Relaxed surfaces of La3SiGe2 (Cmcm)

Miller indices refer to the conventional cell with roughly a = 13.8 Å, b = 13.7 Å, c = 6.8 Å. A slab's termination, or an adsorbate's site, needn't be the most stable one. Unless it was free, the lattice is the bulk crystal's, which may come from another functional.

A (021) slab (16 Ge, 24 La and 8 Si atoms), relaxed in RPBE:
48
Lattice="11.9298 0 0 3.862 11.2874 0 0 0 23.874" pbc="T T F"
La 4.965 3.549 7.824
La 14.138 7.307 7.857
La 11.491 11.011 7.857
Ge 8.015 2.872 8.286
Ge 5.312 6.654 8.286
Si 14.452 10.33 8.402
La 1.339 0.957 8.559
La 10.625 4.84 8.616
La 8.019 8.486 8.616
Ge 4.569 0.432 8.737
Ge 1.888 4.184 8.737
Si 11.166 7.981 8.969
Si 13.046 9.325 10.142
Ge 6.538 1.853 10.181
Ge 3.87 5.586 10.181
La 9.693 1.214 10.465
Ge 12.252 3.067 10.547
La 7.059 5.046 10.47
La 4.287 8.778 10.465
Ge 6.868 10.599 10.547
Si 9.675 6.915 10.672
La 3.59 2.566 11.202
La 12.853 6.349 11.241
La 10.168 10.106 11.241
La 10.135 4.406 12.632
La 7.449 8.163 12.632
La 0.921 0.658 12.672
Si 10.628 7.597 13.202
Ge 4.189 0.157 13.327
Ge 1.505 3.913 13.327
La 6.748 2.01 13.409
La 4.086 5.734 13.409
La 13.244 9.466 13.404
Ge 9.903 1.371 13.693
Si 7.256 5.187 13.732
Ge 4.503 8.925 13.693
Si 9.136 6.53 14.905
Ge 11.871 2.792 15.137
Ge 6.485 10.328 15.137
La 3.172 2.267 15.315
La 12.284 6.026 15.258
La 9.678 9.671 15.258
Si 5.85 4.182 15.472
Ge 8.425 0.353 15.588
Ge 3.061 7.857 15.588
La 8.812 3.5 16.017
La 6.165 7.204 16.017
La 15.338 10.963 16.05

A (021) slab with N added as an adsorbate (16 Ge, 24 La, 1 N and 8 Si atoms), relaxed in RPBE with the first 24 atoms held:
49
Lattice="11.9298 0 0 3.862 11.2874 0 0 0 23.874" pbc="T T F"
La 4.965 3.549 6.574
La 14.138 7.307 6.607
La 11.491 11.011 6.607
Ge 8.015 2.872 7.036
Ge 5.312 6.654 7.036
Si 14.452 10.33 7.152
La 1.339 0.957 7.309
La 10.625 4.84 7.366
La 8.019 8.486 7.366
Ge 4.569 0.432 7.487
Ge 1.888 4.184 7.487
Si 11.166 7.981 7.719
Ge 6.538 1.853 8.931
Ge 3.87 5.586 8.931
Si 13.046 9.325 8.892
La 9.693 1.214 9.215
La 7.059 5.046 9.22
La 4.287 8.778 9.215
Ge 12.252 3.067 9.297
Ge 6.868 10.599 9.297
Si 9.675 6.915 9.422
La 3.59 2.566 9.952
La 12.853 6.349 9.991
La 10.168 10.106 9.991
La 0.912 0.652 11.43
La 10.134 4.401 11.416
La 7.444 8.163 11.416
Si 10.644 7.608 11.919
Ge 4.2 0.165 12.058
Ge 1.516 3.921 12.059
La 6.782 2.008 12.166
La 4.096 5.767 12.166
La 13.261 9.478 12.158
Si 7.2 5.146 12.331
Ge 9.916 1.38 12.488
Ge 4.516 8.936 12.488
Si 9.191 6.57 13.604
Ge 11.874 2.812 13.864
Ge 6.504 10.324 13.863
La 3.129 2.236 14.035
La 12.286 6.025 14.01
La 9.678 9.675 14.01
Si 5.804 4.149 14.183
Ge 8.414 0.343 14.356
Ge 3.048 7.85 14.356
La 15.319 10.95 14.811
La 8.64 3.675 14.946
La 6.273 6.986 14.946
N 6.796 4.857 15.539

A (021) slab with N added as an adsorbate (16 Ge, 24 La, 1 N and 8 Si atoms), relaxed in RPBE with the first 24 atoms held:
49
Lattice="11.9298 0 0 3.862 11.2874 0 0 0 23.874" pbc="T T F"
La 4.965 3.549 6.574
La 14.138 7.307 6.607
La 11.491 11.011 6.607
Ge 8.015 2.872 7.036
Ge 5.312 6.654 7.036
Si 14.452 10.33 7.152
La 1.339 0.957 7.309
La 10.625 4.84 7.366
La 8.019 8.486 7.366
Ge 4.569 0.432 7.487
Ge 1.888 4.184 7.487
Si 11.166 7.981 7.719
Ge 6.538 1.853 8.931
Ge 3.87 5.586 8.931
Si 13.046 9.325 8.892
La 9.693 1.214 9.215
La 7.059 5.046 9.22
La 4.287 8.778 9.215
Ge 12.252 3.067 9.297
Ge 6.868 10.599 9.297
Si 9.675 6.915 9.422
La 3.59 2.566 9.952
La 12.853 6.349 9.991
La 10.168 10.106 9.991
La 0.993 0.71 11.45
La 10.204 4.478 11.431
La 7.54 8.205 11.431
Si 10.65 7.612 12.042
Ge 4.271 0.184 12.146
Ge 1.557 3.981 12.146
La 6.806 2.024 12.188
La 4.118 5.784 12.188
La 13.277 9.49 12.326
Ge 9.985 1.443 12.477
Si 7.259 5.188 12.478
Ge 4.597 8.98 12.477
N 11.559 8.262 13.562
Si 9.022 6.449 13.654
Ge 11.911 2.838 13.903
Ge 6.542 10.351 13.903
La 3.219 2.301 14.106
Si 5.881 4.203 14.232
La 12.34 6.198 14.165
La 9.86 9.669 14.165
Ge 8.545 0.486 14.408
Ge 3.226 7.927 14.408
La 8.856 3.569 14.829
La 6.244 7.223 14.829
La 15.457 11.048 14.846
